Relaxed structures from a DFT study of the coincidence interface of Ir(111) with N-terminated WC-type TaN(0001)

They can include metastable forms and reference structures, such as a clean host or a free molecule. Learned potentials proposed many of the starting structures, and made any amorphous part.

A slab (Ir93N52Ta39), relaxed in r2SCAN with the first 42 atoms held:
184
Lattice="10.8748 0 0 -5.4374 9.4178 0 0 0 34.1592" pbc="T T F"
Ta 4.615 0.254 13.534
Ta 2.518 2.429 13.508
Ta 5.437 3.144 13.478
Ta 8.373 3.817 13.494
Ta 0.431 4.548 13.517
Ta 3.359 5.335 13.502
Ta 6.307 6.026 13.466
Ta -1.634 6.714 13.502
Ta 4.24 8.224 13.545
Ta -3.7 8.926 13.509
Ta 7.546 0.942 13.552
Ta -0.363 1.655 13.553
Ta 1.271 7.481 13.557
N 7.041 2.669 14.633
N 5.052 4.891 14.606
N -2.933 5.482 14.606
N 6.004 7.678 14.633
N -2.02 8.349 14.645
N 1.413 1.151 14.721
N 4.171 2.059 14.671
N -0.926 3.288 14.681
N 2.119 4.188 14.68
N -0.013 6.172 14.683
N 3.01 7.044 14.668
N 0.789 9.212 14.744
N 9.274 0.473 14.779
Ir 5.238 0.463 16.468
Ir 2.414 5.045 16.543
Ir -0.283 5.341 16.516
Ir 3.671 7.456 16.522
Ir -1.763 7.695 16.532
Ir 2.227 0.54 16.591
Ir 7.886 0.484 16.606
Ir 10.448 0.524 16.573
Ir 3.841 2.701 16.578
Ir 6.597 2.845 16.577
Ir -1.568 2.986 16.608
Ir 5.122 5.132 16.59
Ir -3.023 5.276 16.594
Ir 6.372 7.576 16.605
Ir 1.052 2.857 16.729
Ir 1.035 7.58 16.652
N 9.228 0.474 6.703
N 1.28 1.195 6.692
N 4.206 1.918 6.685
N 7.136 2.645 6.688
N -0.809 3.37 6.692
N 2.12 4.094 6.687
N 5.045 4.816 6.675
N -2.904 5.541 6.679
N 0.026 6.268 6.695
N 2.956 6.993 6.697
N 5.879 7.713 6.685
N -2.07 8.437 6.689
N 0.859 9.165 6.703
Ta 4.62 0.226 7.687
Ta 7.553 0.954 7.696
Ta -0.392 1.682 7.696
Ta 2.531 2.402 7.682
Ta 5.459 3.123 7.668
Ta 8.395 3.851 7.675
Ta 0.451 4.577 7.686
Ta 3.372 5.301 7.677
Ta 6.298 6.024 7.662
Ta -1.644 6.748 7.677
Ta 1.284 7.475 7.696
Ta 4.206 8.206 7.693
Ta -3.745 8.925 7.68
N 9.226 0.472 9.284
N 1.276 1.199 9.273
N 4.203 1.917 9.263
N 7.135 2.632 9.264
N -0.809 3.36 9.271
N 2.112 4.096 9.266
N 5.039 4.821 9.25
N -2.896 5.539 9.254
N 0.032 6.269 9.273
N 2.949 7.003 9.276
N 5.879 7.727 9.263
N -2.059 8.444 9.266
N 0.865 9.163 9.282
Ta 4.627 0.232 10.643
Ta 2.531 2.406 10.638
Ta 5.459 3.126 10.621
Ta 8.392 3.844 10.628
Ta 0.442 4.575 10.64
Ta 3.366 5.308 10.63
Ta 6.299 6.028 10.614
Ta -1.644 6.75 10.63
Ta 4.208 8.203 10.649
Ta -3.735 8.927 10.635
Ta 7.555 0.95 10.656
Ta -0.391 1.676 10.656
Ta 1.28 7.477 10.657
N 1.289 1.197 12.048
N 4.203 1.929 12.038
N 7.131 2.625 12.032
N -0.814 3.352 12.045
N 2.103 4.104 12.035
N 5.034 4.828 12.007
N -2.899 5.535 12.009
N 5.89 7.721 12.028
N -2.052 8.447 12.036
N 9.237 0.465 12.082
N 0.027 6.265 12.056
N 2.942 7.003 12.055
N 0.861 9.168 12.084
Ir -1.695 9.15 18.744
Ir -0.325 2.087 18.826
Ir 2.422 2.053 18.81
Ir 5.156 2.053 18.757
Ir 7.865 2.094 18.778
Ir 1.047 4.443 18.795
Ir 3.783 4.392 18.764
Ir 6.495 4.43 18.754
Ir -1.671 4.475 18.782
Ir 2.4 6.745 18.763
Ir -3.053 6.805 18.764
Ir -0.339 6.806 18.776
Ir 5.098 6.755 18.764
Ir -4.441 9.128 18.795
Ir 1.053 9.144 18.777
Ir 3.756 9.12 18.784
Ir 1.045 1.293 21.018
Ir 3.768 1.279 20.983
Ir 6.478 1.282 20.988
Ir 9.192 1.287 21.004
Ir 2.409 3.636 20.985
Ir 5.128 3.636 20.986
Ir 7.839 3.646 20.988
Ir -0.314 3.662 21.007
Ir -1.681 6.009 21.002
Ir 1.046 5.997 21.002
Ir 3.756 5.988 20.986
Ir 6.475 5.997 20.986
Ir 2.394 8.348 20.983
Ir 5.103 8.346 21
Ir -3.035 8.352 20.998
Ir -0.317 8.355 21.006
Ir 2.41 0.514 23.228
Ir 5.126 0.499 23.216
Ir 7.837 0.498 23.215
Ir 10.555 0.5 23.238
Ir 1.049 2.863 23.234
Ir 3.764 2.863 23.213
Ir 6.479 2.861 23.214
Ir 9.193 2.859 23.224
Ir -0.318 5.211 23.232
Ir 2.391 5.218 23.216
Ir 5.119 5.206 23.211
Ir 7.837 5.219 23.216
Ir -1.685 7.58 23.234
Ir 1.038 7.57 23.238
Ir 3.758 7.561 23.206
Ir 6.48 7.562 23.22
Ir -0.304 2.076 25.405
Ir 2.42 2.085 25.424
Ir 5.12 2.077 25.443
Ir 7.814 2.065 25.41
Ir -1.664 4.439 25.407
Ir 3.763 4.427 25.44
Ir 6.445 4.409 25.448
Ir -3.021 6.795 25.412
Ir 5.102 6.765 25.407
Ir 3.756 9.131 25.394
Ir -4.385 9.15 25.405
Ir 1.036 4.474 25.458
Ir -0.317 6.787 25.462
Ir 2.347 6.779 25.458
Ir -1.64 9.116 25.462
Ir 1.011 9.094 25.466
Ir 3.797 1.292 27.548
Ir 2.421 3.676 27.547
Ir 1.071 1.309 27.587
Ir 6.438 1.282 27.554
Ir 9.203 1.302 27.585
Ir -0.353 3.609 27.564
Ir 7.852 3.61 27.555
Ir -1.809 5.925 27.552
Ir 3.731 5.963 27.551
Ir 6.453 6.027 27.555
Ir -3.087 8.34 27.566
Ir 2.516 8.417 27.553
Ir 5.13 8.351 27.585

A slab (Ir93N52Ta39), relaxed in r2SCAN with the first 42 atoms held:
184
Lattice="10.8748 0 0 -5.4374 9.4178 0 0 0 33.7723" pbc="T T F"
Ta 4.615 0.254 15.322
Ta 7.546 0.942 15.341
Ta -0.363 1.655 15.342
Ta 2.518 2.429 15.297
Ta 5.437 3.144 15.267
Ta 8.373 3.817 15.282
Ta 0.431 4.548 15.306
Ta 3.359 5.335 15.291
Ta 6.307 6.026 15.255
Ta -1.634 6.714 15.291
Ta 1.271 7.481 15.346
Ta 4.24 8.224 15.334
Ta -3.7 8.926 15.297
N 7.041 2.669 16.422
N 5.052 4.891 16.395
N -2.933 5.482 16.395
N 6.004 7.678 16.422
N -2.02 8.349 16.434
N 1.413 1.151 16.51
N 4.171 2.059 16.46
N -0.926 3.288 16.47
N 2.119 4.188 16.468
N -0.013 6.172 16.472
N 3.01 7.044 16.457
N 0.789 9.212 16.533
N 9.274 0.473 16.568
Ir 5.238 0.463 18.257
Ir 2.414 5.045 18.332
Ir -0.283 5.341 18.305
Ir 3.671 7.456 18.311
Ir -1.763 7.695 18.321
Ir 2.227 0.54 18.38
Ir 7.886 0.484 18.395
Ir 10.448 0.524 18.362
Ir 3.841 2.701 18.367
Ir 6.597 2.845 18.366
Ir -1.568 2.986 18.397
Ir 5.122 5.132 18.379
Ir -3.023 5.276 18.383
Ir 1.035 7.58 18.441
Ir 6.372 7.576 18.393
Ir 1.052 2.857 18.518
Ir 9.291 0.845 6.479
Ir 1.002 0.974 6.524
Ir -0.409 3.245 6.545
Ir -3.194 5.596 6.527
Ir 6.241 7.777 6.512
Ir -2.058 8.117 6.504
Ir 4.091 1.093 6.625
Ir 7.793 2.949 6.647
Ir 5.052 5.509 6.631
Ir -0.673 5.833 6.647
Ir 6.672 0.522 6.687
Ir 2.313 3.11 6.725
Ir 3.68 7.765 6.719
N 2.934 6.98 8.326
N 9.269 0.563 8.423
N 1.212 1.126 8.437
N 4.237 1.919 8.373
N 7.129 2.692 8.417
N -0.736 3.3 8.438
N 2.135 4.107 8.352
N 5.064 4.772 8.368
N -2.981 5.58 8.445
N 0.033 6.294 8.352
N 6.016 7.739 8.441
N -2.116 8.354 8.423
N 0.858 9.145 8.369
Ta 4.617 0.21 9.512
Ta 7.549 0.954 9.535
Ta 2.541 2.399 9.501
Ta 5.456 3.117 9.524
Ta 8.415 3.869 9.53
Ta 0.46 4.586 9.522
Ta 3.361 5.322 9.508
Ta 1.304 7.483 9.505
Ta 4.213 8.197 9.497
Ta -0.392 1.674 9.633
Ta 6.239 6.023 9.574
Ta -1.622 6.708 9.559
Ta -3.718 8.95 9.599
N 9.21 0.464 11.039
N 4.197 1.914 11.014
N 7.141 2.637 11.024
N -0.814 3.382 11.048
N 2.112 4.098 11.007
N 5.025 4.821 11.017
N -2.896 5.53 11.025
N 0.036 6.262 11.023
N 2.949 7.002 11.014
N 5.858 7.725 11.035
N -2.041 8.434 11.028
N 0.86 9.167 11.018
N 1.296 1.209 11.051
Ta 4.63 0.231 12.421
Ta 7.552 0.95 12.437
Ta 2.534 2.408 12.42
Ta 5.455 3.126 12.404
Ta 8.39 3.844 12.418
Ta 0.444 4.577 12.42
Ta 3.363 5.307 12.406
Ta 6.292 6.027 12.412
Ta -1.638 6.747 12.419
Ta 1.282 7.477 12.423
Ta 4.202 8.202 12.429
Ta -3.735 8.928 12.433
Ta -0.391 1.679 12.456
N 1.291 1.199 13.832
N 4.203 1.927 13.816
N 7.129 2.625 13.812
N -0.813 3.356 13.827
N 2.105 4.105 13.813
N 5.03 4.826 13.789
N -2.899 5.536 13.794
N 0.031 6.265 13.832
N 2.941 7.003 13.829
N 5.885 7.722 13.812
N -2.05 8.446 13.816
N 9.235 0.464 13.863
N 0.861 9.166 13.859
Ir 6.494 4.428 20.548
Ir -1.694 9.147 20.536
Ir 2.421 2.05 20.6
Ir -0.326 2.086 20.604
Ir 5.154 2.053 20.555
Ir 7.863 2.095 20.57
Ir 1.049 4.443 20.587
Ir 3.783 4.391 20.559
Ir -1.672 4.476 20.571
Ir 2.404 6.745 20.557
Ir -3.052 6.801 20.552
Ir -0.337 6.803 20.565
Ir 5.099 6.754 20.556
Ir -4.44 9.126 20.575
Ir 1.052 9.143 20.571
Ir 3.755 9.121 20.575
Ir 1.036 1.286 22.796
Ir 3.763 1.278 22.786
Ir 6.48 1.28 22.792
Ir 9.198 1.291 22.793
Ir 2.407 3.63 22.787
Ir 5.126 3.633 22.784
Ir 7.842 3.644 22.79
Ir -0.311 3.651 22.793
Ir -1.675 6.008 22.793
Ir 1.046 5.997 22.789
Ir 3.759 5.989 22.791
Ir 6.478 5.997 22.788
Ir 5.11 8.348 22.788
Ir -3.038 8.353 22.784
Ir -0.315 8.35 22.792
Ir 2.401 8.351 22.789
Ir 2.404 0.503 25.002
Ir 5.125 0.504 25.001
Ir 7.84 0.498 25.005
Ir 10.558 0.496 25.002
Ir 1.043 2.857 25.007
Ir 3.765 2.856 24.996
Ir 6.485 2.859 24.995
Ir 9.198 2.857 24.999
Ir -0.321 5.216 24.997
Ir 2.4 5.209 24.998
Ir 5.123 5.206 24.992
Ir 7.837 5.214 24.997
Ir -1.681 7.57 25.001
Ir 1.039 7.567 25.007
Ir 3.761 7.557 24.994
Ir 6.481 7.564 24.994
Ir -0.318 2.07 27.167
Ir 2.404 2.073 27.168
Ir 5.122 2.073 27.171
Ir 7.839 2.068 27.171
Ir -1.677 4.426 27.169
Ir 1.04 4.428 27.168
Ir 3.762 4.427 27.166
Ir 6.48 4.427 27.168
Ir -3.035 6.782 27.172
Ir -0.32 6.782 27.175
Ir 2.398 6.782 27.172
Ir 5.12 6.778 27.167
Ir -4.394 9.132 27.168
Ir -1.672 9.137 27.174
Ir 1.043 9.134 27.178
Ir 3.762 9.13 27.171

A slab (Ir96N52Ta39), relaxed in r2SCAN with the first 42 atoms held:
187
Lattice="10.8748 0 0 -5.4374 9.4178 0 0 0 34.1528" pbc="T T F"
Ta 4.615 0.254 13.534
Ta 2.518 2.429 13.508
Ta 5.437 3.144 13.478
Ta 8.373 3.817 13.494
Ta 0.431 4.548 13.517
Ta 3.359 5.335 13.502
Ta 6.307 6.026 13.466
Ta -1.634 6.714 13.502
Ta 4.24 8.224 13.545
Ta -3.7 8.926 13.509
Ta 7.546 0.942 13.552
Ta -0.363 1.655 13.553
Ta 1.271 7.481 13.557
N 7.041 2.669 14.633
N 5.052 4.891 14.606
N -2.933 5.482 14.606
N 6.004 7.678 14.633
N -2.02 8.349 14.645
N 1.413 1.151 14.721
N 4.171 2.059 14.671
N -0.926 3.288 14.681
N 2.119 4.188 14.68
N -0.013 6.172 14.683
N 3.01 7.044 14.668
N 0.789 9.212 14.744
N 9.274 0.473 14.779
Ir 5.238 0.463 16.468
Ir 2.414 5.045 16.543
Ir -0.283 5.341 16.516
Ir 3.671 7.456 16.522
Ir -1.763 7.695 16.532
Ir 2.227 0.54 16.591
Ir 7.886 0.484 16.606
Ir 10.448 0.524 16.573
Ir 3.841 2.701 16.578
Ir 6.597 2.845 16.577
Ir -1.568 2.986 16.608
Ir 5.122 5.132 16.59
Ir -3.023 5.276 16.594
Ir 6.372 7.576 16.605
Ir 1.052 2.857 16.729
Ir 1.035 7.58 16.652
N 9.227 0.474 6.703
N 1.28 1.196 6.692
N 4.206 1.919 6.685
N 7.136 2.645 6.687
N -0.809 3.371 6.692
N 2.121 4.095 6.686
N 5.048 4.817 6.675
N -2.901 5.541 6.678
N 0.028 6.268 6.694
N 2.957 6.992 6.697
N 5.882 7.713 6.686
N -2.069 8.437 6.689
N 0.859 9.165 6.703
Ta 4.621 0.229 7.687
Ta 7.553 0.955 7.696
Ta -0.392 1.682 7.696
Ta 2.532 2.402 7.682
Ta 5.459 3.122 7.669
Ta 8.395 3.85 7.674
Ta 0.452 4.576 7.684
Ta 3.374 5.3 7.676
Ta 6.299 6.024 7.662
Ta -1.643 6.749 7.676
Ta 1.286 7.477 7.695
Ta 4.208 8.207 7.693
Ta -3.744 8.927 7.681
N 9.228 0.473 9.284
N 1.278 1.198 9.273
N 4.204 1.917 9.264
N 7.137 2.632 9.265
N -0.808 3.361 9.271
N 2.112 4.097 9.265
N 5.038 4.822 9.251
N -2.896 5.539 9.253
N 0.033 6.269 9.272
N 2.949 7.004 9.276
N 5.879 7.727 9.263
N -2.059 8.444 9.267
N 0.867 9.164 9.282
Ta 4.628 0.232 10.643
Ta 2.532 2.407 10.638
Ta 5.459 3.127 10.621
Ta 8.392 3.844 10.627
Ta 0.442 4.575 10.64
Ta 3.366 5.308 10.63
Ta 6.3 6.028 10.614
Ta -1.643 6.75 10.629
Ta 4.209 8.203 10.649
Ta -3.735 8.927 10.635
Ta 7.556 0.951 10.656
Ta -0.39 1.676 10.656
Ta 1.281 7.477 10.656
N 1.289 1.197 12.048
N 4.203 1.929 12.038
N 7.131 2.626 12.032
N -0.814 3.352 12.045
N 2.103 4.105 12.035
N 5.034 4.829 12.006
N -2.899 5.536 12.009
N 5.89 7.721 12.028
N -2.051 8.447 12.036
N 9.237 0.465 12.082
N 0.027 6.265 12.055
N 2.942 7.003 12.055
N 0.861 9.168 12.084
Ir -1.694 9.149 18.745
Ir -0.328 2.087 18.815
Ir 2.421 2.05 18.811
Ir 5.154 2.053 18.764
Ir 7.864 2.094 18.78
Ir 1.047 4.442 18.797
Ir 3.782 4.39 18.77
Ir 6.493 4.428 18.759
Ir -1.674 4.476 18.782
Ir 2.4 6.744 18.767
Ir -3.053 6.801 18.763
Ir -0.338 6.804 18.775
Ir 5.098 6.753 18.766
Ir -4.441 9.125 18.787
Ir 1.053 9.143 18.781
Ir 3.754 9.119 18.784
Ir 1.035 1.285 21.001
Ir 3.763 1.279 20.992
Ir 6.479 1.281 20.999
Ir 9.197 1.29 21
Ir 2.407 3.631 20.993
Ir 5.127 3.634 20.991
Ir 7.841 3.644 20.996
Ir -0.314 3.652 20.998
Ir -1.679 6.009 21
Ir 1.044 5.998 20.995
Ir 3.757 5.988 20.997
Ir 6.477 5.996 20.995
Ir 2.399 8.35 20.994
Ir 5.108 8.344 20.994
Ir -3.041 8.354 20.99
Ir -0.317 8.351 20.998
Ir 2.402 0.504 23.227
Ir 5.123 0.504 23.224
Ir 7.837 0.496 23.228
Ir 10.557 0.498 23.226
Ir 1.04 2.856 23.232
Ir 3.759 2.857 23.221
Ir 6.482 2.86 23.221
Ir 9.197 2.854 23.224
Ir -0.323 5.212 23.222
Ir 2.395 5.21 23.223
Ir 5.121 5.206 23.219
Ir 7.834 5.212 23.223
Ir -1.683 7.569 23.225
Ir 1.036 7.567 23.228
Ir 3.758 7.558 23.219
Ir 6.48 7.565 23.22
Ir -0.321 2.07 25.43
Ir 2.401 2.072 25.43
Ir 5.12 2.071 25.43
Ir 7.837 2.068 25.431
Ir -1.68 4.425 25.43
Ir 1.037 4.428 25.43
Ir 3.758 4.426 25.428
Ir 6.477 4.425 25.432
Ir -3.037 6.782 25.434
Ir -0.321 6.782 25.433
Ir 2.397 6.78 25.432
Ir 5.116 6.779 25.429
Ir -4.397 9.133 25.429
Ir -1.676 9.137 25.433
Ir 1.04 9.134 25.439
Ir 3.758 9.13 25.43
Ir 1.039 1.286 27.6
Ir 3.756 1.287 27.603
Ir 6.479 1.286 27.603
Ir 9.198 1.287 27.601
Ir -0.319 3.64 27.601
Ir 2.399 3.64 27.6
Ir 5.119 3.642 27.601
Ir 7.835 3.642 27.602
Ir -1.68 5.996 27.602
Ir 1.039 5.992 27.602
Ir 3.758 5.993 27.602
Ir 6.477 5.994 27.601
Ir -3.041 8.349 27.603
Ir 2.399 8.348 27.603
Ir 5.118 8.35 27.601
Ir -0.32 8.352 27.605
